Relaxed point defects in InGaLi2Mg12S16 (P4/mmm)

Each is one defect in a periodic cell, named by the atoms that it adds and removes. Nearby atoms may have rearranged, and its site needn't be the most stable one. Unless it was free, the lattice is the bulk crystal's, which may come from another functional.

S in place of one Li atom (Ga2In2Li3Mg24S33, charge -2, atomic moments summing to 0.7 μB), relaxed in r2SCAN:
64
Lattice="-7.3621 -7.3621 0 7.3621 -7.3621 0 0 -7.3621 10.4051" pbc="T T T"
S -1.851 -9.216 0.004
S 1.855 -9.208 0.002
In 0.002 -7.362 0.005
S -1.852 -5.51 0.004
S 1.855 -5.517 0.001
S -0.008 -14.725 2.552
Mg -1.863 -12.862 2.616
Mg 1.858 -12.864 2.62
S -3.68 -11.039 2.584
S 0.003 -11.049 2.59
S 3.682 -11.048 2.584
Mg -5.504 -9.224 2.621
Mg -1.858 -9.22 2.63
Mg 1.86 -9.222 2.63
Mg 5.499 -9.226 2.616
S -3.694 -7.363 2.588
S -0.002 -7.363 2.581
S 3.683 -7.363 2.591
Mg -1.858 -5.506 2.629
Mg 1.86 -5.504 2.63
S 0.003 -3.677 2.589
S 0 -14.725 5.199
S -2.061 -12.658 5.197
S 2.062 -12.658 5.202
Ga -3.68 -11.044 5.198
Mg 0 -11.033 5.198
Ga 3.68 -11.043 5.198
S -5.3 -9.43 5.202
S 5.3 -9.43 5.198
S -1.833 -9.194 5.199
S 1.833 -9.194 5.2
Mg -3.673 -7.362 5.198
Li 0 -7.363 5.198
Mg 3.673 -7.363 5.197
S -1.833 -5.531 5.199
S 1.833 -5.531 5.201
Mg 0 -3.692 5.197
S -0.004 -18.401 7.805
Mg -1.858 -16.586 7.779
Mg 1.862 -16.587 7.783
S -3.668 -14.725 7.807
S 0.008 -14.725 7.843
S 3.679 -14.725 7.804
Mg -5.505 -12.868 7.769
Mg -1.858 -12.864 7.778
Mg 1.863 -12.862 7.782
Mg 5.502 -12.866 7.769
S -3.682 -11.048 7.811
S -0.003 -11.049 7.806
S 3.68 -11.039 7.811
Mg -1.86 -9.222 7.769
Mg 1.857 -9.22 7.769
S 0.002 -7.363 7.814
Li -3.681 -18.386 10.4
Mg 0 -18.406 10.4
S 5.507 -16.571 10.398
Mg -3.681 -14.725 10.4
Mg 3.681 -14.725 10.4
S -5.511 -12.872 10.394
S 5.507 -12.879 10.397
Li -3.681 -11.064 10.401
Mg 0 -11.044 10.4
S 1.852 -9.216 10.395
In -0.002 -7.363 10.39

S in place of one Mg atom (Ga2In2Li4Mg23S33, charge +2), loosely relaxed in r2SCAN:
64
Lattice="-7.3621 -7.3621 0 7.3621 -7.3621 0 0 -7.3621 10.4051" pbc="T T T"
S -1.811 -9.248 0.042
In -7.324 -7.336 0.002
Mg -0.018 -3.677 0.014
S 1.842 -1.854 0.007
Li -3.669 -11.044 0.093
S 1.852 -5.532 0.105
S -0.006 -14.732 2.613
Mg -1.876 -12.963 2.602
S 0.202 -11.179 2.624
S 3.474 -11.181 2.607
Mg -5.523 -9.189 2.601
Mg -1.988 -9.076 2.618
Mg 1.849 -9.096 2.586
Mg 5.665 -9.068 2.584
S 3.692 -7.417 2.602
S -3.689 -7.347 2.588
Mg -1.833 -5.587 2.583
S -0.077 -3.702 2.592
S -3.626 -11.055 2.724
S -0.011 -7.411 2.652
Mg 1.846 -5.518 2.652
S 1.887 -12.521 2.857
S 1.827 -12.831 4.941
Mg -3.682 -14.716 5.209
Li -0.01 -14.747 5.167
S -5.468 -12.844 5.186
S -1.921 -12.802 5.183
S 5.337 -12.745 5.171
Ga -3.677 -11.053 5.198
S 1.972 -9.385 5.175
S -5.429 -9.301 5.172
S -1.867 -9.269 5.172
S 5.459 -9.272 5.157
Mg -3.654 -7.423 5.16
Li 0.013 -7.368 5.213
Mg 0.016 -3.694 5.175
Mg -0.07 -11.008 5.303
Ga 3.816 -10.91 5.413
S -3.667 -11.039 7.643
S -0.029 -18.395 7.74
S 0.028 -14.703 7.735
S 3.636 -14.69 7.743
S 3.654 -11.084 7.731
Mg -1.826 -16.559 7.814
Mg 1.844 -16.581 7.758
S -3.666 -14.766 7.789
Mg -5.521 -12.89 7.753
Mg -1.854 -12.895 7.777
Mg 5.525 -12.903 7.794
S 0.039 -11.084 7.812
Mg -1.855 -9.213 7.787
Mg 1.837 -9.204 7.814
S -0.025 -7.396 7.752
Mg 1.844 -12.886 8.061
Mg 0.034 -18.451 10.275
S -5.517 -12.881 10.271
Li -3.704 -11.079 10.28
S 1.832 -16.564 10.395
Mg -3.711 -14.704 10.393
In -0.007 -14.747 10.394
Mg 3.696 -14.748 10.391
S -1.825 -12.913 10.391
S 5.517 -12.891 10.404
S -1.863 -9.225 10.401

S in place of one Mg atom (Ga2In2Li4Mg23S33, charge -2), loosely relaxed in r2SCAN:
64
Lattice="-7.3621 -7.3621 0 7.3621 -7.3621 0 0 -7.3621 10.4051" pbc="T T T"
Mg 0.052 -11.018 0.005
S -5.529 -9.152 0.031
S 5.585 -9.115 0.031
Mg -3.729 -7.259 0.038
In 0.008 -7.335 0.025
Mg 0.013 -3.645 0.019
Li 3.655 -11.064 0.092
S 0.333 -13.781 2.234
Mg -1.851 -12.706 2.523
S -0.098 -10.774 2.542
Mg -5.404 -9.278 2.637
Mg 5.373 -9.348 2.595
Mg 1.854 -9.233 2.605
Mg -1.859 -9.125 2.605
S -3.623 -7.43 2.59
S 0.049 -7.312 2.618
S 3.746 -7.323 2.573
Mg -1.922 -5.528 2.622
Mg 1.863 -5.527 2.618
S -0.001 -3.812 2.599
S -3.691 -11.06 2.701
S 3.657 -11.044 2.699
S -0.056 -15.434 3.317
Ga 3.634 -11.079 5.149
Mg 0.054 -11.028 5.088
Mg -3.698 -7.344 5.141
Mg -3.638 -14.745 5.178
S 5.468 -12.854 5.211
S -5.402 -12.832 5.195
S -1.874 -12.803 5.176
Ga -3.602 -11.023 5.249
S -1.868 -9.261 5.221
S 1.896 -9.234 5.192
Li 0.015 -7.371 5.166
Mg 0.013 -3.704 5.179
S 1.941 -12.773 5.301
S -5.324 -9.389 5.276
S 5.338 -9.414 5.262
Li 0.139 -14.42 5.417
Mg -5.474 -12.841 7.704
Mg 5.497 -12.825 7.748
S -3.594 -11.038 7.7
S 3.664 -11.02 7.743
S 0.001 -7.36 7.743
S 0.009 -18.369 7.763
Mg -1.858 -16.576 7.792
Mg 1.895 -16.584 7.803
S -3.651 -14.717 7.776
S 0.016 -14.718 7.786
S 3.704 -14.721 7.803
Mg -1.821 -12.864 7.795
Mg 1.88 -12.837 7.8
S 0.013 -11.014 7.818
Mg -1.822 -9.195 7.777
Mg 1.871 -9.199 7.771
S -5.442 -12.759 10.122
In 0.058 -21.944 10.299
Li -3.67 -18.34 10.333
S -1.836 -16.497 10.346
S 5.464 -12.776 10.284
S 1.885 -16.509 10.383
Mg 3.718 -14.672 10.385
S -1.825 -12.85 10.392
S 1.855 -12.861 10.394

S in place of one Mg atom (Ga2In2Li4Mg23S33, charge +1, atomic moments summing to 0.7 μB), loosely relaxed in r2SCAN:
64
Lattice="-7.3621 -7.3621 0 7.3621 -7.3621 0 0 -7.3621 10.4051" pbc="T T T"
S -1.831 -12.89 0.009
Li -3.671 -11.052 0.047
S -5.518 -9.218 0.02
S 1.838 -9.222 0.005
S 5.511 -9.216 0.035
In -7.325 -7.345 0.003
S -1.851 -5.543 0.002
S 1.847 -5.545 0.041
Mg -0.014 -3.69 0.009
S -1.815 -9.236 0.051
S 0.008 -14.706 2.624
Mg -1.859 -12.942 2.615
S 1.874 -12.46 2.603
S 0.209 -11.157 2.596
Mg -5.513 -9.161 2.613
Mg -1.997 -9.062 2.613
Mg 1.847 -9.088 2.622
Mg 5.66 -9.068 2.6
S -0.011 -7.397 2.632
S 3.688 -7.393 2.587
S -3.696 -7.327 2.588
Mg -1.836 -5.574 2.611
Mg 1.85 -5.504 2.611
S -0.052 -3.691 2.585
S 3.477 -11.155 2.67
S -3.628 -11.049 2.701
S 5.382 -9.344 5.128
Li 0.049 -14.695 5.189
Mg 3.652 -14.724 5.194
S -5.446 -12.827 5.158
S -1.9 -12.821 5.188
S 5.415 -12.81 5.189
Ga -3.664 -11.048 5.181
S -5.442 -9.296 5.172
S -1.888 -9.309 5.151
S 1.913 -9.313 5.205
Li -0.008 -7.382 5.214
Mg 3.687 -7.379 5.201
Mg -0.009 -3.693 5.169
Mg 0.004 -11.068 5.316
S 1.92 -12.8 5.381
Ga 3.65 -11.083 5.39
S -3.669 -11.047 7.64
S -0.017 -18.399 7.736
Mg -5.521 -12.899 7.684
Mg -1.844 -16.58 7.778
Mg 1.855 -16.582 7.762
S -3.663 -14.761 7.781
S -0.009 -14.752 7.774
S 3.691 -14.747 7.811
Mg -1.851 -12.897 7.786
Mg 5.521 -12.903 7.788
S 3.697 -11.042 7.772
Mg -1.85 -9.217 7.786
Mg 1.84 -9.211 7.813
S -0.019 -7.391 7.76
Mg 1.847 -12.892 7.895
S -0.013 -11.044 7.852
S -5.514 -12.882 10.182
Mg 0.021 -18.435 10.274
Li -3.691 -11.067 10.266
Mg -3.71 -14.711 10.393
In -0.004 -14.74 10.386
Mg 3.692 -14.747 10.386

S in place of one Mg atom (Ga2In2Li4Mg23S33, charge -1, atomic moments summing to 0.7 μB), loosely relaxed in r2SCAN:
64
Lattice="-7.3621 -7.3621 0 7.3621 -7.3621 0 0 -7.3621 10.4051" pbc="T T T"
Mg 0.071 -11.043 0.011
S 5.595 -9.125 0.028
Mg -3.682 -7.297 0.005
In 0.013 -7.347 0.029
Li 3.659 -11.064 0.079
S 0.798 -13.945 2.188
Mg -1.894 -12.779 2.604
S -0.109 -10.942 2.572
Mg 5.37 -9.362 2.569
Mg -5.442 -9.265 2.603
Mg 1.834 -9.285 2.608
Mg -1.853 -9.206 2.592
S -3.598 -7.453 2.568
S 0.025 -7.335 2.615
S 3.688 -7.346 2.586
Mg -1.923 -5.517 2.611
Mg 1.847 -5.518 2.613
S 0.014 -3.699 2.585
S -3.704 -11.061 2.701
S 3.657 -11.059 2.698
S -0.304 -15.083 3.4
Mg 3.665 -14.683 5.142
Ga 3.647 -11.069 5.139
Mg 0.04 -11.021 5.134
S -5.435 -12.802 5.181
S -1.925 -12.763 5.204
S 5.469 -12.823 5.188
Ga -3.654 -10.984 5.211
S 5.366 -9.356 5.229
S -5.402 -9.303 5.203
S -1.894 -9.246 5.198
S 1.898 -9.245 5.185
Li -0.003 -7.351 5.151
Mg 3.689 -7.362 5.184
Mg -0.002 -3.675 5.187
S 1.949 -12.765 5.311
Li 0.114 -14.281 5.532
Mg -5.48 -12.838 7.695
S -3.644 -11.006 7.669
S 3.702 -11.023 7.738
S 0.003 -7.36 7.706
S 0.002 -18.38 7.773
Mg -1.846 -16.571 7.789
Mg 1.867 -16.566 7.794
S -3.654 -14.718 7.776
S 0.011 -14.713 7.818
S 3.707 -14.719 7.815
Mg -1.854 -12.844 7.81
Mg 1.897 -12.83 7.809
Mg 5.51 -12.843 7.754
S 0.004 -11.015 7.812
Mg -1.833 -9.192 7.757
Mg 1.884 -9.216 7.752
S -5.425 -12.791 10.138
In -7.276 -14.652 10.234
S -1.815 -20.222 10.396
Li -3.642 -18.372 10.353
S -5.492 -16.553 10.391
S -1.819 -16.535 10.362
S 1.882 -16.533 10.4
Mg 3.71 -14.697 10.401
S 1.866 -12.865 10.403
S -1.818 -12.845 10.398
Mg 0.025 -11.019 10.4

S in place of one Ga atom (GaIn2Li4Mg24S33, charge +1), relaxed in r2SCAN:
64
Lattice="-7.3621 -7.3621 0 7.3621 -7.3621 0 0 -7.3621 10.4051" pbc="T T T"
S 5.514 -9.207 -0.001
S -1.849 -5.52 0.002
Li -3.672 -11.044 0.128
S 0.004 -14.731 2.638
Mg -1.846 -12.879 2.615
Mg 1.844 -12.884 2.594
S 0.007 -11.044 2.599
Mg -5.513 -9.216 2.614
Mg -1.847 -9.212 2.616
Mg 1.845 -9.205 2.592
Mg 5.52 -9.204 2.591
S -3.684 -7.364 2.598
S 0.002 -7.362 2.636
S 3.679 -7.362 2.596
Mg -1.841 -5.523 2.595
Mg 1.848 -5.514 2.614
S -0.001 -3.681 2.596
S -3.68 -11.046 2.742
S 3.687 -11.044 2.756
Mg -3.68 -14.703 5.199
Li 0.004 -14.721 5.2
S -5.46 -12.826 5.197
S -1.902 -12.823 5.198
S 1.958 -12.769 5.2
S 5.406 -12.77 5.197
Mg -7.338 -11.046 5.198
Ga -3.683 -11.043 5.202
Mg -0.023 -11.046 5.2
S 3.677 -11.04 5.201
S -5.462 -9.262 5.197
S -1.899 -9.265 5.198
S 1.966 -9.326 5.201
S 5.399 -9.325 5.198
Mg -3.679 -7.382 5.2
Li -0.013 -7.352 5.198
S 3.675 -11.042 7.63
S -3.68 -11.046 7.658
S -0.009 -18.407 7.801
Mg -1.842 -16.562 7.804
Mg 1.848 -16.575 7.78
S -3.681 -14.726 7.801
S 0 -14.722 7.762
S 3.682 -14.725 7.802
Mg -5.516 -12.877 7.78
Mg -1.849 -12.877 7.784
Mg 1.84 -12.886 7.802
Mg 5.519 -12.887 7.8
S 0 -11.044 7.801
Mg -1.85 -9.214 7.783
Mg 1.839 -9.202 7.807
S -0.002 -7.368 7.761
Li -3.692 -11.044 10.295
Mg 0 -18.407 10.402
S -1.847 -16.571 10.399
S 1.845 -16.569 10.401
Mg -3.68 -14.726 10.401
In 0 -14.724 10.401
Mg 3.681 -14.726 10.401
S -5.515 -12.883 10.402
S 1.85 -12.883 10.395
S 5.515 -12.88 10.396
Mg 0.001 -11.045 10.402
S 1.849 -9.206 10.397
In -0.001 -7.365 10.401

S in place of one In atom (Ga2InLi4Mg24S33, charge +1), relaxed in r2SCAN:
64
Lattice="-7.3621 -7.3621 0 7.3621 -7.3621 0 0 -7.3621 10.4051" pbc="T T T"
S -1.717 -13.002 0
S 1.717 -13.004 0.001
S 1.868 -9.225 0.002
Mg 3.677 -7.365 0.001
S -1.868 -5.499 -0.001
S 1.87 -5.5 0.001
Mg 0.002 -3.683 -0.001
S -1.726 -1.728 0.001
S 1.726 -1.726 0.001
S -0.004 -14.723 2.454
Mg -1.851 -12.876 2.622
Mg 1.849 -12.87 2.622
S -0.001 -11.042 2.593
Mg -5.513 -9.217 2.618
Mg -1.85 -9.212 2.619
Mg 1.848 -9.212 2.622
Mg 5.511 -9.211 2.618
S -3.685 -7.362 2.592
S 0.002 -7.363 2.586
S 3.675 -7.362 2.592
Mg -1.85 -5.514 2.619
Mg 1.847 -5.513 2.622
S -0.002 -3.683 2.593
S -3.68 -11.048 2.695
S 3.681 -11.04 2.695
Li -0.017 -7.363 5.12
S -5.455 -12.818 5.217
S -1.907 -12.814 5.192
S 1.91 -12.814 5.194
S 5.455 -12.816 5.212
Ga -3.681 -11.045 5.201
Mg 0 -11.043 5.202
Ga 3.682 -11.041 5.202
S -5.453 -9.272 5.193
S -1.907 -9.271 5.214
S 1.907 -9.27 5.217
S 5.457 -9.273 5.189
Mg -3.68 -7.362 5.204
Mg 3.684 -7.363 5.201
Mg 0.001 -3.682 5.2
Li 0.016 -14.723 5.272
S -3.679 -11.047 7.709
S 3.683 -11.042 7.709
S 0 -18.403 7.807
Mg -1.849 -16.572 7.782
Mg 1.851 -16.574 7.787
S -3.679 -14.723 7.809
S 0 -14.726 7.814
S 3.684 -14.724 7.815
Mg -5.509 -12.871 7.786
Mg -1.847 -12.878 7.783
Mg 1.85 -12.876 7.787
Mg 5.513 -12.871 7.783
S 0 -11.047 7.81
Mg -1.849 -9.216 7.788
Mg 1.853 -9.215 7.79
S 0.008 -7.36 7.956
Mg 0.002 -18.398 10.403
S -1.866 -16.589 10.404
Mg -3.676 -14.727 10.403
In 0.002 -14.724 10.402
Li -3.675 -11.036 10.404
Li 3.671 -11.033 10.404
S -0.001 -7.358 10.399

Li in place of one S atom (Ga2In2Li5Mg24S31, charge +1), loosely relaxed in r2SCAN:
64
Lattice="-7.3621 -7.3621 0 7.3621 -7.3621 0 0 -7.3621 10.4051" pbc="T T T"
S -1.83 -9.201 0.006
S 1.881 -9.192 0.017
In 0.014 -7.359 0.028
S -1.831 -5.522 0.004
S 1.881 -5.531 0.015
In -0.031 -14.723 0.867
Mg -1.996 -12.572 2.402
Mg 5.365 -9.516 2.398
Mg 1.905 -12.816 2.556
S -0.006 -11.072 2.559
Mg -5.458 -9.268 2.555
Mg -1.848 -9.176 2.59
Mg 1.852 -9.224 2.592
S -3.729 -7.361 2.575
S 0.042 -7.364 2.647
S 3.858 -7.363 2.581
Mg -1.846 -5.548 2.589
Mg 1.85 -5.5 2.59
S -0.005 -3.648 2.557
S 3.635 -11.093 2.705
S -3.728 -10.993 2.704
Li -1.34 -14.728 3.762
S -1.809 -12.881 5.091
S 1.885 -12.854 5.142
S -5.395 -12.772 5.149
S -5.482 -9.229 5.141
S 5.544 -9.213 5.093
S 5.431 -12.76 5.161
Mg 0.019 -11.059 5.176
Ga 3.678 -11.055 5.201
Mg -7.345 -11.027 5.174
Ga -3.688 -11.023 5.197
S -1.931 -9.327 5.161
S 1.965 -9.31 5.15
Mg -3.653 -7.361 5.173
Li 0.015 -7.362 5.224
Mg 3.629 -7.361 5.242
Li 0.409 -14.717 5.61
S -3.653 -11.068 7.626
S 3.71 -11.016 7.63
S 0.015 -7.361 7.631
S 0.027 -18.378 7.761
Mg -1.828 -16.569 7.767
Mg 1.891 -16.593 7.794
S -3.648 -14.723 7.775
S 3.68 -14.723 7.754
Mg -5.568 -12.94 7.8
Mg -1.827 -12.878 7.765
Mg 1.892 -12.852 7.793
Mg 5.6 -12.931 7.771
S 0.026 -11.069 7.762
Mg -1.762 -9.154 7.769
Mg 1.794 -9.145 7.799
S 0.013 -14.724 7.853
Mg 0.031 -18.42 10.339
Mg 3.737 -14.723 10.335
Li -3.703 -11.09 10.344
Mg 0.03 -11.03 10.339
Li 3.66 -10.995 10.344
S -5.54 -16.537 10.403
Mg -3.703 -14.724 10.363
S -5.539 -12.912 10.404
S 5.542 -12.882 10.362
S -1.82 -9.204 10.361

Li in place of one S atom (Ga2In2Li5Mg24S31, charge +3), loosely relaxed in r2SCAN:
64
Lattice="-7.3621 -7.3621 0 7.3621 -7.3621 0 0 -7.3621 10.4051" pbc="T T T"
S -5.524 -9.178 0.045
S 1.885 -9.206 0.003
S 1.841 -5.552 0.045
S -5.472 -5.514 0.004
Mg 0.02 -3.685 0.005
S -1.823 -12.908 0.051
Li -3.687 -11.045 0.085
S -1.822 -9.18 0.051
S 5.499 -9.231 0.054
S -1.869 -5.493 0.054
Li 2.245 -11.04 1.235
Mg -1.866 -12.912 2.623
S 0.307 -11.043 2.575
Mg -5.503 -9.237 2.623
Mg -1.868 -9.175 2.624
Mg 5.638 -9.104 2.631
S 3.675 -7.462 2.613
S -3.684 -7.26 2.613
Mg -1.717 -5.622 2.629
Mg 1.856 -5.485 2.623
S -0.079 -3.678 2.6
S -0.043 -14.759 2.664
S -3.636 -11.044 2.692
S -0.037 -7.335 2.663
Mg 1.68 -13.18 2.819
Mg 1.684 -8.91 2.822
Mg -3.653 -14.703 5.235
S -5.43 -12.811 5.172
S -1.868 -12.808 5.158
S 1.992 -12.751 5.238
S 5.383 -12.736 5.154
Mg -7.336 -11.044 5.202
Ga -3.654 -11.042 5.151
Mg 0.024 -11.044 5.247
S 5.385 -9.351 5.154
S -5.433 -9.276 5.17
S -1.866 -9.278 5.157
S 1.99 -9.335 5.239
Mg -3.655 -7.386 5.234
Li -0.029 -14.78 5.262
Li -0.03 -7.307 5.261
Ga 3.699 -11.042 5.584
S -3.658 -11.045 7.583
Mg -1.813 -12.894 7.745
Mg -1.815 -9.194 7.743
S -0.005 -18.405 7.792
Mg -1.826 -16.551 7.813
Mg 1.871 -16.577 7.756
S -3.65 -14.724 7.811
S 0.018 -14.731 7.792
S 3.71 -14.725 7.812
Mg -5.493 -12.874 7.76
Mg 1.852 -12.897 7.849
Mg 5.536 -12.898 7.814
S 0.013 -11.043 7.832
Mg 1.853 -9.189 7.848
S 0.015 -7.359 7.791
S 3.706 -11.044 7.867
Li -3.317 -11.042 9.835
Mg -0.112 -18.408 10.31
Mg -3.671 -14.714 10.397
In -0.001 -14.712 10.396
Mg 3.694 -14.736 10.398
In 0.005 -7.366 10.398

Li in place of one S atom (Ga2In2Li5Mg24S31, charge -1), loosely relaxed in r2SCAN:
64
Lattice="-7.3621 -7.3621 0 7.3621 -7.3621 0 0 -7.3621 10.4051" pbc="T T T"
Li -3.654 -11.043 0.002
Li 3.667 -11.041 0.182
S -0.082 -14.81 2.549
Mg 1.725 -13.164 2.502
Mg 1.724 -8.923 2.501
S -0.081 -7.278 2.549
Mg -1.84 -12.879 2.597
S -3.639 -11.043 2.627
S 0.121 -11.044 2.592
Mg -5.512 -9.249 2.592
Mg -1.84 -9.207 2.597
S -3.682 -7.372 2.559
S 3.68 -7.353 2.558
Mg 1.851 -5.475 2.592
S -0.001 -3.681 2.572
Mg 5.334 -9.373 2.651
Mg -2.033 -5.348 2.652
Li 2.4 -11.043 3.832
S 1.803 -12.955 5.102
S 1.803 -9.132 5.102
S -1.663 -16.444 5.221
Li 0.083 -14.693 5.159
S -5.394 -12.809 5.168
S -1.903 -12.806 5.171
Mg -7.276 -11.044 5.18
Ga -3.649 -11.044 5.2
Mg -0.021 -11.044 5.229
S -5.395 -9.28 5.167
S -1.902 -9.282 5.171
Li 0.083 -7.394 5.158
Mg 3.716 -7.397 5.174
Mg -3.647 -7.33 5.176
S -1.663 -5.644 5.222
Ga 4.167 -11.044 5.271
Mg 1.9 -12.848 7.705
S -3.671 -11.045 7.684
Mg 1.902 -9.24 7.705
S 0.044 -18.404 7.791
Mg -1.802 -16.56 7.774
Mg 1.879 -16.565 7.761
S -3.659 -14.733 7.779
S 0.035 -14.696 7.799
S 3.705 -14.715 7.782
Mg -5.485 -12.884 7.762
Mg -1.842 -12.866 7.76
Mg 5.562 -12.889 7.775
S 0.032 -11.042 7.775
S 3.746 -11.045 7.791
Mg -1.844 -9.222 7.759
S 0.035 -7.395 7.798
S -1.803 -20.25 10.389
Mg 0.045 -18.406 10.38
S -1.802 -16.563 10.389
S 1.862 -16.552 10.389
Mg -3.659 -14.734 10.362
In -0.012 -14.665 10.368
Mg 3.703 -14.717 10.363
S -5.498 -12.896 10.39
S 1.864 -12.874 10.381
S -1.877 -12.845 10.352
Mg 0.001 -11.044 10.377
S -1.874 -9.242 10.352
S 1.862 -9.214 10.381
In -0.01 -7.421 10.369

Mg in place of one S atom (Ga2In2Li4Mg25S31, charge +2), relaxed in r2SCAN:
64
Lattice="-7.3621 -7.3621 0 7.3621 -7.3621 0 0 -7.3621 10.4051" pbc="T T T"
In -0.035 -14.725 0.833
Mg -1.998 -12.774 2.466
Mg 1.913 -12.795 2.467
S -0.036 -11.111 2.53
Mg -5.447 -9.296 2.471
Mg 5.362 -9.317 2.47
Mg -1.851 -9.22 2.51
S -3.736 -7.361 2.485
S 3.688 -7.363 2.536
Mg -1.85 -5.506 2.511
S -0.037 -3.618 2.525
Mg 1.803 -9.213 2.562
S -0.027 -7.364 2.605
Mg 1.802 -5.512 2.562
S 3.64 -11.06 2.684
S -3.718 -11.033 2.685
S 1.756 -16.498 5.048
Mg -0.217 -14.738 4.965
Mg -3.476 -7.365 4.964
S -1.859 -12.901 5.06
S 1.771 -12.938 5.053
S -5.44 -12.754 5.118
S 5.391 -12.745 5.111
Ga -3.68 -11.083 5.134
Mg -0.015 -11.048 5.129
Ga 3.66 -11.028 5.137
S -1.974 -9.348 5.112
S 1.919 -9.336 5.117
S 5.493 -9.195 5.061
Mg 3.615 -7.367 5.128
Mg -0.015 -3.676 5.126
Li 0.027 -7.354 5.186
Li 1.812 -14.721 6.427
S -3.685 -11.077 7.552
S 3.68 -11.016 7.558
S -0.041 -7.365 7.591
S -0.031 -18.401 7.719
Mg -1.873 -16.574 7.734
S -3.685 -14.725 7.705
S -0.031 -14.727 7.696
S 3.623 -14.726 7.717
Mg -1.871 -12.879 7.737
S -0.032 -11.049 7.72
Mg -5.608 -12.968 7.751
Mg 5.56 -12.939 7.752
Mg -1.805 -9.151 7.754
Mg 1.755 -9.122 7.75
Mg 1.857 -16.801 7.921
Mg 1.856 -12.648 7.921
Mg -0.045 -18.46 10.33
S -1.855 -16.562 10.33
S 5.483 -16.556 10.349
Mg -3.737 -14.727 10.288
Mg 3.68 -14.728 10.34
S -5.558 -12.897 10.341
S -1.857 -12.891 10.331
S 5.481 -12.897 10.346
Mg -0.047 -10.994 10.329
S 1.802 -9.194 10.341
Li -3.691 -18.379 10.393
S 1.81 -16.565 10.391
In -0.032 -14.727 10.385
S 1.813 -12.888 10.391
Li -3.691 -11.072 10.399

Mg in place of one S atom (Ga2In2Li4Mg25S31, charge +4), loosely relaxed in r2SCAN:
64
Lattice="-7.3621 -7.3621 0 7.3621 -7.3621 0 0 -7.3621 10.4051" pbc="T T T"
Mg -0.086 -11.042 0.048
Mg 3.638 -7.365 0.05
In 7.296 -7.391 0.032
In -0.064 -7.335 0.032
S 1.828 -12.851 0.104
Li -3.695 -11.043 0.094
S -5.571 -9.151 0.081
S 1.835 -9.239 0.101
S -1.864 -9.147 0.062
Mg -3.724 -7.357 0.05
S 1.79 -5.571 0.08
S 5.5 -5.575 0.062
S 5.397 -9.302 0.15
S -1.963 -5.424 0.155
Mg 0.206 -3.68 0.249
Mg -1.891 -12.883 2.625
S 0.058 -11.043 2.625
Mg -1.892 -9.205 2.625
S 3.643 -7.479 2.643
S -3.719 -7.248 2.645
S -0.04 -14.736 2.683
Mg 1.655 -13.019 2.708
S -3.726 -11.045 2.664
Mg -5.524 -9.185 2.691
Mg 1.653 -9.067 2.706
Mg 5.62 -9.086 2.74
S -0.044 -7.349 2.683
Mg -1.744 -5.637 2.741
Mg 1.837 -5.541 2.69
S -0.099 -3.681 2.704
Ga -3.721 -11.043 5.07
Mg 3.632 -14.709 5.231
S -5.447 -12.789 5.245
S -1.967 -12.792 5.158
S 1.932 -12.745 5.217
S 5.343 -12.739 5.235
Mg -0.038 -11.044 5.221
S -5.448 -9.298 5.245
S -1.966 -9.296 5.159
S 1.93 -9.342 5.216
S 5.342 -9.349 5.235
Mg 3.632 -7.379 5.23
Mg -0.018 -18.405 5.287
Li 0.014 -14.742 5.258
Li 0.012 -7.346 5.258
Ga 3.638 -11.045 5.61
Mg -1.888 -13.081 7.581
Mg -1.886 -9.006 7.585
Mg 1.813 -16.564 7.799
S -0.032 -14.729 7.83
Mg -5.547 -12.884 7.8
S -3.657 -11.042 7.809
S -0.022 -11.044 7.841
S -0.029 -7.356 7.83
S -0.016 -18.406 7.872
Mg -1.869 -16.584 7.863
S -3.725 -14.736 7.854
S 3.636 -14.713 7.855
Mg 1.802 -12.887 7.856
Mg 5.493 -12.866 7.863
S 3.641 -11.044 7.897
Mg 1.803 -9.2 7.855
Li -1.796 -11.045 9.129
Mg 3.401 -18.409 10.268

Mg in place of one S atom (Ga2In2Li4Mg25S31, charge +3, atomic moments summing to 0.4 μB), relaxed in r2SCAN:
64
Lattice="-7.3621 -7.3621 0 7.3621 -7.3621 0 0 -7.3621 10.4051" pbc="T T T"
S 1.812 -9.206 0
In -0.03 -7.364 0.01
In 7.334 -7.364 0.002
S 1.812 -5.522 0.001
Mg -1.992 -12.778 2.487
Mg 1.908 -12.801 2.479
S -0.033 -11.134 2.534
Mg -5.455 -9.289 2.481
Mg 5.369 -9.313 2.489
Mg -1.848 -9.229 2.525
S -3.759 -7.364 2.481
S 3.715 -7.364 2.544
Mg -1.848 -5.499 2.526
S -0.033 -3.594 2.534
Mg 1.804 -9.215 2.577
S -0.031 -7.365 2.611
Mg 1.804 -5.513 2.577
S 3.641 -11.061 2.699
S -3.721 -11.03 2.7
Mg -3.463 -7.366 4.951
S 1.78 -16.513 5.073
Mg -0.26 -14.733 5.113
S -1.875 -12.885 5.083
S 1.79 -12.928 5.076
S -5.458 -12.769 5.129
S 5.411 -12.761 5.125
Mg -0.019 -11.054 5.133
Ga 3.636 -11.055 5.143
Ga -3.714 -11.046 5.139
S -1.952 -9.332 5.125
S 1.901 -9.321 5.13
S 5.483 -9.208 5.084
Mg 3.614 -7.366 5.133
Mg -0.02 -3.673 5.133
Li 0.025 -7.362 5.188
Li 1.857 -14.722 6.431
S -3.692 -11.07 7.562
S 3.67 -11.021 7.567
S -0.036 -18.414 7.735
Mg -1.873 -16.579 7.746
S -3.686 -14.726 7.717
S -0.01 -14.726 7.698
S 3.642 -14.726 7.745
Mg -5.548 -12.912 7.725
Mg -1.872 -12.874 7.747
Mg 5.497 -12.887 7.731
S -0.036 -11.038 7.736
Mg -1.865 -9.204 7.731
Mg 1.814 -9.177 7.725
S -0.038 -7.364 7.754
Mg 1.838 -16.793 7.933
Mg 1.837 -12.658 7.937
Mg -0.045 -18.428 10.348
S -1.855 -16.562 10.341
Mg -3.699 -14.726 10.298
S -5.54 -12.88 10.342
S -1.854 -12.89 10.341
Mg -0.045 -11.023 10.349
S 1.823 -9.21 10.344
S 5.471 -16.568 10.355
Mg 3.651 -14.726 10.361
S 5.471 -12.885 10.354
Li -3.689 -11.07 10.382
Li 3.674 -11.021 10.377
